Relaxed crystal structures

AgPbSeF (P4/nmm), relaxed in r2SCAN+rVV10:
{"group": "P4/nmm", "origin": 2, "cell": {"a": 4.107, "c": 9.42}, "sites": [["Ag", "2a", 0.75, 0.25, 0], ["Pb", "2c", 0.25, 0.25, 0.3426], ["Se", "2c", 0.25, 0.25, 0.8025], ["F", "2b", 0.75, 0.25, 0.5]]}

RaAgTeF (P4/nmm), relaxed in r2SCAN+rVV10:
{"group": "P4/nmm", "origin": 2, "cell": {"a": 4.635, "c": 9.623}, "sites": [["Ag", "2a", 0.75, 0.25, 0], ["Ra", "2c", 0.25, 0.25, 0.3491], ["Te", "2c", 0.25, 0.25, 0.8205], ["F", "2b", 0.75, 0.25, 0.5]]}

BaInTeF (P4/nmm), relaxed in r2SCAN+rVV10:
{"group": "P4/nmm", "origin": 2, "cell": {"a": 4.498, "c": 11.424}, "sites": [["In", "2a", 0.75, 0.25, 0], ["Ba", "2c", 0.25, 0.25, 0.3764], ["Te", "2c", 0.25, 0.25, 0.7749], ["F", "2b", 0.75, 0.25, 0.5]]}
